Relaxed structures from a DFT study of the etch step NF3(g) → 3 F (each on 1 Ga) + N (on 1 N), which frees N2 (NF3 breaking its N-F bond) on bare GaN(10-10)

They can include metastable forms, forms that only their symmetry keeps from distorting, and reference structures, such as a clean host or a free molecule. Many lattices were held, and may come from another functional. Learned potentials proposed many of the starting structures, and made any amorphous part.

A slab (3 F, 48 Ga and 49 N atoms), relaxed in r2SCAN+rVV10 with the first 48 atoms held:
100
Lattice="10.8451 0 0 -4.9375 9.0948 0 0 0 25" pbc="T T F"
N 8.517 0.959 6
N 0.464 2.475 6
N 3.256 3.991 6
N 6.048 5.507 6
N -2.005 7.022 6
N 0.787 8.538 6
Ga 1.319 0.9 6.248
Ga 4.111 2.416 6.248
Ga 6.903 3.932 6.249
Ga -1.15 5.448 6.248
Ga 1.642 6.963 6.248
Ga 4.434 8.479 6.248
Ga 6.825 0.746 6.797
Ga -1.228 2.262 6.797
Ga 1.564 3.777 6.797
Ga 4.356 5.293 6.797
Ga -3.697 6.809 6.797
Ga -0.904 8.325 6.797
N 3.105 0.939 6.881
N 5.897 2.455 6.882
N -2.155 3.97 6.882
N 0.637 5.486 6.881
N 3.429 7.002 6.881
N -4.624 8.518 6.881
N 7.118 0.207 8.729
N -0.935 1.723 8.729
N 1.857 3.238 8.729
N 4.649 4.754 8.729
N -3.404 6.27 8.729
N -0.612 7.786 8.729
Ga -0.011 0.02 8.779
Ga 2.781 1.536 8.779
Ga 5.574 3.052 8.779
Ga -2.48 4.567 8.779
Ga 0.313 6.083 8.779
Ga 3.105 7.599 8.779
N 1.699 0.199 9.649
Ga 8.215 1.515 9.622
N 4.491 1.715 9.649
Ga 0.163 3.03 9.622
N 7.283 3.232 9.65
Ga 2.955 4.546 9.622
N -0.77 4.747 9.649
Ga 5.747 6.062 9.622
N 2.023 6.262 9.649
Ga -2.306 7.577 9.622
N 4.815 7.778 9.649
Ga 0.486 9.093 9.622
Ga 1.397 0.754 11.512
N 8.517 0.956 11.481
Ga 4.187 2.274 11.512
N 0.464 2.472 11.481
Ga 6.981 3.789 11.512
N 3.257 3.991 11.482
Ga -1.074 5.304 11.511
N 6.05 5.506 11.482
Ga 1.718 6.824 11.511
N -2.004 7.02 11.481
Ga 4.512 8.334 11.512
N 0.786 8.538 11.482
Ga 9.598 2.294 12.35
Ga 6.806 0.781 12.352
N 3.09 0.967 12.409
N 5.882 2.483 12.411
Ga 1.545 3.811 12.35
N -2.171 3.998 12.412
Ga 4.339 5.329 12.352
N 0.621 5.514 12.409
Ga -3.712 6.842 12.356
N 3.411 7.03 12.412
Ga -0.925 8.357 12.357
N 6.205 8.544 12.409
N 9.918 1.7 14.247
N 1.868 3.218 14.246
N 4.661 4.734 14.249
N -0.603 7.765 14.248
N 7.129 0.185 14.251
Ga 2.792 1.506 14.343
Ga 5.586 3.024 14.346
Ga 8.378 4.543 14.346
Ga 0.327 6.056 14.336
N -3.39 6.252 14.252
Ga 3.118 7.57 14.348
Ga -4.932 9.089 14.343
Ga 5.339 0.152 14.883
Ga 8.131 1.666 14.886
Ga 0.08 3.175 14.881
Ga 2.874 4.695 14.883
Ga 5.667 6.215 14.886
Ga -2.389 7.729 14.913
N 1.688 0.216 15.156
N 4.483 1.726 15.154
N 7.277 3.242 15.156
N -0.773 4.752 15.152
N 2.015 6.27 15.16
N 4.809 7.789 15.154
N -0.357 6.821 17.226
F -1.786 7.072 17.164
F 0.075 8.023 17.77
F -0.285 5.985 18.283

A slab (3 F, 48 Ga and 49 N atoms), relaxed in r2SCAN+rVV10 with the first 48 atoms held:
100
Lattice="10.8451 0 0 -4.9375 9.0948 0 0 0 25" pbc="T T F"
N 8.517 0.959 6
N 0.464 2.475 6
N 3.256 3.991 6
N 6.048 5.507 6
N -2.005 7.022 6
N 0.787 8.538 6
Ga 1.319 0.9 6.248
Ga 4.111 2.416 6.248
Ga 6.903 3.932 6.249
Ga -1.15 5.448 6.248
Ga 1.642 6.963 6.248
Ga 4.434 8.479 6.248
Ga 6.825 0.746 6.797
Ga -1.228 2.262 6.797
Ga 1.564 3.777 6.797
Ga 4.356 5.293 6.797
Ga -3.697 6.809 6.797
Ga -0.904 8.325 6.797
N 3.105 0.939 6.881
N 5.897 2.455 6.882
N -2.155 3.97 6.882
N 0.637 5.486 6.881
N 3.429 7.002 6.881
N -4.624 8.518 6.881
N 7.118 0.207 8.729
N -0.935 1.723 8.729
N 1.857 3.238 8.729
N 4.649 4.754 8.729
N -3.404 6.27 8.729
N -0.612 7.786 8.729
Ga -0.011 0.02 8.779
Ga 2.781 1.536 8.779
Ga 5.574 3.052 8.779
Ga -2.48 4.567 8.779
Ga 0.313 6.083 8.779
Ga 3.105 7.599 8.779
N 1.699 0.199 9.649
Ga 8.215 1.515 9.622
N 4.491 1.715 9.649
Ga 0.163 3.03 9.622
N 7.283 3.232 9.65
Ga 2.955 4.546 9.622
N -0.77 4.747 9.649
Ga 5.747 6.062 9.622
N 2.023 6.262 9.649
Ga -2.306 7.577 9.622
N 4.815 7.778 9.649
Ga 0.486 9.093 9.622
Ga 1.397 0.754 11.512
N 8.518 0.956 11.481
Ga 4.188 2.274 11.513
N 0.465 2.472 11.481
Ga 6.981 3.788 11.512
N 3.257 3.99 11.482
Ga -1.073 5.303 11.511
N 6.05 5.506 11.481
Ga 1.718 6.824 11.511
N -2.003 7.02 11.481
Ga 4.514 8.334 11.512
N 0.786 8.538 11.482
Ga 6.807 0.78 12.351
N 3.09 0.967 12.409
Ga -1.246 2.294 12.35
N 5.883 2.483 12.411
Ga 1.546 3.81 12.35
N -2.17 3.998 12.412
Ga 4.34 5.328 12.352
N 0.622 5.513 12.408
Ga -3.711 6.841 12.357
N 3.412 7.029 12.412
Ga -0.926 8.357 12.359
N -4.639 8.543 12.409
N 7.13 0.184 14.25
N 9.92 1.699 14.247
N 1.869 3.216 14.247
N 4.662 4.732 14.249
Ga 2.793 1.504 14.345
Ga 5.588 3.022 14.347
Ga -2.467 4.543 14.346
Ga 0.328 6.056 14.336
N -3.39 6.251 14.252
Ga 3.119 7.569 14.348
N -0.604 7.763 14.25
Ga -4.929 9.088 14.343
Ga 5.341 0.148 14.88
Ga 8.133 1.666 14.886
Ga 0.081 3.175 14.881
Ga 2.874 4.694 14.883
Ga 5.668 6.213 14.885
Ga -2.388 7.725 14.923
N 1.69 0.214 15.157
N 4.485 1.723 15.154
N 7.278 3.241 15.156
N -0.771 4.752 15.153
N 2.016 6.269 15.161
N 4.81 7.788 15.153
F -1.876 7.023 17.146
N -0.452 6.754 17.321
F -0.093 7.849 18.08
F -0.487 5.766 18.239

A slab (3 F, 48 Ga and 49 N atoms), relaxed in r2SCAN+rVV10 with the first 48 atoms held:
100
Lattice="10.8451 0 0 -4.9375 9.0948 0 0 0 25" pbc="T T F"
N 8.517 0.959 6
N 0.464 2.475 6
N 3.256 3.991 6
N 6.048 5.507 6
N -2.005 7.022 6
N 0.787 8.538 6
Ga 1.319 0.9 6.248
Ga 4.111 2.416 6.248
Ga 6.903 3.932 6.249
Ga -1.15 5.448 6.248
Ga 1.642 6.963 6.248
Ga 4.434 8.479 6.248
Ga 6.825 0.746 6.797
Ga -1.228 2.262 6.797
Ga 1.564 3.777 6.797
Ga 4.356 5.293 6.797
Ga -3.697 6.809 6.797
Ga -0.904 8.325 6.797
N 3.105 0.939 6.881
N 5.897 2.455 6.882
N -2.155 3.97 6.882
N 0.637 5.486 6.881
N 3.429 7.002 6.881
N -4.624 8.518 6.881
N 7.118 0.207 8.729
N -0.935 1.723 8.729
N 1.857 3.238 8.729
N 4.649 4.754 8.729
N -3.404 6.27 8.729
N -0.612 7.786 8.729
Ga -0.011 0.02 8.779
Ga 2.781 1.536 8.779
Ga 5.574 3.052 8.779
Ga -2.48 4.567 8.779
Ga 0.313 6.083 8.779
Ga 3.105 7.599 8.779
N 1.699 0.199 9.649
Ga 8.215 1.515 9.622
N 4.491 1.715 9.649
Ga 0.163 3.03 9.622
N 7.283 3.232 9.65
Ga 2.955 4.546 9.622
N -0.77 4.747 9.649
Ga 5.747 6.062 9.622
N 2.023 6.262 9.649
Ga -2.306 7.577 9.622
N 4.815 7.778 9.649
Ga 0.486 9.093 9.622
Ga 1.37 0.754 11.493
N 8.525 0.946 11.481
Ga 4.181 2.281 11.489
N 0.47 2.495 11.498
Ga 6.996 3.825 11.491
N 3.254 3.998 11.485
Ga -1.083 5.292 11.502
N 6.034 5.522 11.496
Ga 1.706 6.835 11.494
N -1.994 7.013 11.49
Ga 4.532 8.335 11.494
N 0.781 8.532 11.473
Ga 6.798 0.768 12.343
N 3.09 0.94 12.319
N 5.906 2.475 12.324
Ga 9.601 2.288 12.376
Ga 1.588 3.804 12.429
N -2.167 3.996 12.422
Ga 4.335 5.284 12.426
N 0.646 5.53 12.441
Ga -3.693 6.837 12.413
N 3.392 7.008 12.428
Ga -0.916 8.35 12.401
N 6.2 8.536 12.41
N 7.075 0.221 14.234
Ga 2.724 1.361 14.18
Ga 5.72 3.014 14.183
Ga 0.039 6.085 14.198
Ga 3.267 7.8 14.171
N 9.931 1.672 14.27
N 1.901 3.169 14.254
N 4.681 4.694 14.27
N -3.39 6.255 14.271
N -0.599 7.856 14.29
Ga 8.371 4.552 14.385
Ga -4.896 9.06 14.358
Ga 8.158 1.637 14.943
Ga 0.145 3.13 14.899
Ga 5.677 6.152 14.928
N 4.397 1.881 15
N 1.695 0.178 15.148
N -0.727 4.709 15.125
Ga 5.315 0.209 15.214
N 7.304 3.214 15.153
N 4.798 7.749 15.17
Ga 3.446 3.625 15.342
Ga -2.366 7.645 15.259
N 1.883 6.456 15.894
F -2.007 6.915 16.831
F 0.951 8.965 16.855
F 3.167 4.156 16.994
N 1.823 6.45 16.993

A slab (3 F, 48 Ga and 49 N atoms), relaxed in r2SCAN+rVV10 with the first 48 atoms held:
100
Lattice="10.8451 0 0 -4.9375 9.0948 0 0 0 25" pbc="T T F"
N 8.517 0.959 6
N 0.464 2.475 6
N 3.256 3.991 6
N 6.048 5.507 6
N -2.005 7.022 6
N 0.787 8.538 6
Ga 1.319 0.9 6.248
Ga 4.111 2.416 6.248
Ga 6.903 3.932 6.249
Ga -1.15 5.448 6.248
Ga 1.642 6.963 6.248
Ga 4.434 8.479 6.248
Ga 6.825 0.746 6.797
Ga -1.228 2.262 6.797
Ga 1.564 3.777 6.797
Ga 4.356 5.293 6.797
Ga -3.697 6.809 6.797
Ga -0.904 8.325 6.797
N 3.105 0.939 6.881
N 5.897 2.455 6.882
N -2.155 3.97 6.882
N 0.637 5.486 6.881
N 3.429 7.002 6.881
N -4.624 8.518 6.881
N 7.118 0.207 8.729
N -0.935 1.723 8.729
N 1.857 3.238 8.729
N 4.649 4.754 8.729
N -3.404 6.27 8.729
N -0.612 7.786 8.729
Ga -0.011 0.02 8.779
Ga 2.781 1.536 8.779
Ga 5.574 3.052 8.779
Ga -2.48 4.567 8.779
Ga 0.313 6.083 8.779
Ga 3.105 7.599 8.779
N 1.699 0.199 9.649
Ga 8.215 1.515 9.622
N 4.491 1.715 9.649
Ga 0.163 3.03 9.622
N 7.283 3.232 9.65
Ga 2.955 4.546 9.622
N -0.77 4.747 9.649
Ga 5.747 6.062 9.622
N 2.023 6.262 9.649
Ga -2.306 7.577 9.622
N 4.815 7.778 9.649
Ga 0.486 9.093 9.622
Ga 1.398 0.755 11.512
N 8.516 0.957 11.482
Ga 4.188 2.273 11.513
N 0.466 2.472 11.481
Ga 6.981 3.786 11.512
N 3.257 3.989 11.482
Ga -1.073 5.304 11.511
N 6.05 5.504 11.48
Ga 1.718 6.823 11.511
N -2.002 7.022 11.482
Ga 4.513 8.336 11.511
N 0.788 8.537 11.482
Ga -1.246 2.294 12.349
Ga -3.713 6.84 12.349
Ga 6.805 0.778 12.359
N 3.09 0.966 12.411
N 5.882 2.482 12.411
Ga 1.546 3.81 12.352
N -2.17 3.997 12.411
Ga 4.34 5.327 12.352
N 0.622 5.513 12.409
N 3.414 7.029 12.409
Ga -0.921 8.359 12.36
N -4.639 8.544 12.411
N -0.921 1.701 14.248
N 1.87 3.216 14.249
N 4.661 4.732 14.249
N 7.452 6.247 14.248
N 7.129 0.185 14.251
Ga 2.806 1.508 14.347
Ga 5.582 3.016 14.347
Ga 8.379 4.539 14.346
Ga 0.326 6.055 14.34
Ga 3.121 7.573 14.34
N -0.599 7.765 14.251
Ga -4.932 9.087 14.347
Ga 5.349 0.137 14.928
Ga 8.135 1.665 14.881
Ga 0.082 3.181 14.884
Ga 2.873 4.697 14.881
Ga 5.665 6.212 14.885
Ga -2.388 7.727 14.882
N 1.697 0.209 15.154
N 4.486 1.725 15.164
N 7.277 3.238 15.154
N -0.774 4.757 15.157
N 2.017 6.274 15.153
N 4.809 7.788 15.157
N 0.824 8.465 17.215
F 0.237 7.291 17.602
F 2.128 8.314 17.598
F 5.278 0.267 18.131

A slab (3 F, 48 Ga and 49 N atoms), relaxed in r2SCAN+rVV10 with the first 48 atoms held:
100
Lattice="10.8451 0 0 -4.9375 9.0948 0 0 0 25" pbc="T T F"
N 8.517 0.959 6
N 0.464 2.475 6
N 3.256 3.991 6
N 6.048 5.507 6
N -2.005 7.022 6
N 0.787 8.538 6
Ga 1.319 0.9 6.248
Ga 4.111 2.416 6.248
Ga 6.903 3.932 6.249
Ga -1.15 5.448 6.248
Ga 1.642 6.963 6.248
Ga 4.434 8.479 6.248
Ga 6.825 0.746 6.797
Ga -1.228 2.262 6.797
Ga 1.564 3.777 6.797
Ga 4.356 5.293 6.797
Ga -3.697 6.809 6.797
Ga -0.904 8.325 6.797
N 3.105 0.939 6.881
N 5.897 2.455 6.882
N -2.155 3.97 6.882
N 0.637 5.486 6.881
N 3.429 7.002 6.881
N -4.624 8.518 6.881
N 7.118 0.207 8.729
N -0.935 1.723 8.729
N 1.857 3.238 8.729
N 4.649 4.754 8.729
N -3.404 6.27 8.729
N -0.612 7.786 8.729
Ga -0.011 0.02 8.779
Ga 2.781 1.536 8.779
Ga 5.574 3.052 8.779
Ga -2.48 4.567 8.779
Ga 0.313 6.083 8.779
Ga 3.105 7.599 8.779
N 1.699 0.199 9.649
Ga 8.215 1.515 9.622
N 4.491 1.715 9.649
Ga 0.163 3.03 9.622
N 7.283 3.232 9.65
Ga 2.955 4.546 9.622
N -0.77 4.747 9.649
Ga 5.747 6.062 9.622
N 2.023 6.262 9.649
Ga -2.306 7.577 9.622
N 4.815 7.778 9.649
Ga 0.486 9.093 9.622
Ga 1.4 0.754 11.512
N 8.519 0.956 11.482
Ga 4.192 2.274 11.513
N 0.467 2.472 11.481
Ga 6.984 3.788 11.512
N 3.26 3.991 11.482
Ga -1.07 5.304 11.511
N 6.052 5.505 11.482
Ga 1.722 6.824 11.511
N -2.001 7.02 11.481
Ga 4.515 8.334 11.511
N 0.791 8.538 11.482
Ga 6.81 0.779 12.356
N 3.094 0.967 12.408
Ga -1.243 2.293 12.351
N 5.886 2.482 12.411
Ga 1.549 3.809 12.351
N -2.167 3.997 12.411
Ga 4.343 5.328 12.354
N 0.625 5.513 12.407
Ga -3.709 6.841 12.354
N 3.415 7.029 12.412
Ga -0.92 8.358 12.356
N -4.637 8.543 12.408
N -0.922 1.698 14.248
N 1.874 3.216 14.247
N -0.595 7.764 14.247
N 7.134 0.183 14.255
Ga 2.801 1.506 14.343
Ga 5.592 3.021 14.347
Ga -2.461 4.54 14.345
N 4.668 4.733 14.251
Ga 0.334 6.053 14.334
N -3.385 6.25 14.252
Ga 3.125 7.569 14.349
Ga -4.927 9.087 14.342
Ga 5.345 0.149 14.892
Ga 8.138 1.664 14.89
Ga 0.086 3.174 14.882
Ga 2.881 4.691 14.885
Ga 5.673 6.213 14.889
Ga -2.383 7.73 14.9
N 1.695 0.214 15.153
N 4.488 1.726 15.156
N 7.283 3.24 15.156
N -0.767 4.751 15.151
N 2.022 6.266 15.158
N 4.815 7.788 15.155
N -0.234 6.898 17.182
F -1.64 7.154 17.269
F 0.266 8.18 17.472
F -0.009 6.24 18.338

A slab (3 F, 48 Ga and 49 N atoms), relaxed in r2SCAN+rVV10 with the first 48 atoms held:
100
Lattice="10.8451 0 0 -4.9375 9.0948 0 0 0 25" pbc="T T F"
N 8.517 0.959 6
N 0.464 2.475 6
N 3.256 3.991 6
N 6.048 5.507 6
N -2.005 7.022 6
N 0.787 8.538 6
Ga 1.319 0.9 6.248
Ga 4.111 2.416 6.248
Ga 6.903 3.932 6.249
Ga -1.15 5.448 6.248
Ga 1.642 6.963 6.248
Ga 4.434 8.479 6.248
Ga 6.825 0.746 6.797
Ga -1.228 2.262 6.797
Ga 1.564 3.777 6.797
Ga 4.356 5.293 6.797
Ga -3.697 6.809 6.797
Ga -0.904 8.325 6.797
N 3.105 0.939 6.881
N 5.897 2.455 6.882
N -2.155 3.97 6.882
N 0.637 5.486 6.881
N 3.429 7.002 6.881
N -4.624 8.518 6.881
N 7.118 0.207 8.729
N -0.935 1.723 8.729
N 1.857 3.238 8.729
N 4.649 4.754 8.729
N -3.404 6.27 8.729
N -0.612 7.786 8.729
Ga -0.011 0.02 8.779
Ga 2.781 1.536 8.779
Ga 5.574 3.052 8.779
Ga -2.48 4.567 8.779
Ga 0.313 6.083 8.779
Ga 3.105 7.599 8.779
N 1.699 0.199 9.649
Ga 8.215 1.515 9.622
N 4.491 1.715 9.649
Ga 0.163 3.03 9.622
N 7.283 3.232 9.65
Ga 2.955 4.546 9.622
N -0.77 4.747 9.649
Ga 5.747 6.062 9.622
N 2.023 6.262 9.649
Ga -2.306 7.577 9.622
N 4.815 7.778 9.649
Ga 0.486 9.093 9.622
Ga 1.397 0.756 11.511
N 8.516 0.959 11.482
Ga 4.188 2.275 11.513
N 0.465 2.473 11.481
Ga 6.981 3.788 11.512
N 3.256 3.991 11.482
Ga -1.073 5.306 11.51
N 6.05 5.506 11.481
Ga 1.718 6.825 11.511
N -2.003 7.023 11.482
Ga 4.513 8.338 11.51
N 0.787 8.539 11.483
Ga -1.247 2.296 12.35
Ga 6.805 0.781 12.358
N 3.089 0.969 12.41
N 5.881 2.485 12.411
Ga 1.545 3.812 12.351
N -2.17 4 12.412
Ga 4.339 5.328 12.351
N 0.621 5.515 12.408
Ga -3.714 6.844 12.35
N 3.414 7.031 12.408
Ga -0.922 8.362 12.358
N -4.64 8.546 12.411
N 7.128 0.189 14.248
N -0.922 1.703 14.249
N 1.868 3.22 14.249
N 4.659 4.735 14.249
N -3.394 6.249 14.249
Ga 2.804 1.513 14.346
Ga 5.581 3.02 14.346
Ga 8.379 4.541 14.347
Ga 0.324 6.058 14.337
Ga 3.12 7.577 14.337
N -0.601 7.768 14.25
Ga -4.933 9.09 14.346
Ga 5.347 0.141 14.925
Ga 8.134 1.667 14.882
Ga 0.08 3.184 14.885
Ga 2.871 4.702 14.882
Ga 5.664 6.215 14.885
Ga -2.389 7.73 14.882
N 1.696 0.212 15.154
N 4.485 1.728 15.163
N 7.275 3.241 15.154
N -0.775 4.76 15.157
N 2.015 6.278 15.151
N 4.808 7.791 15.157
N 0.878 8.479 17.193
F 2.199 8.337 17.519
F 0.312 7.307 17.611
F 5.369 0.286 18.123
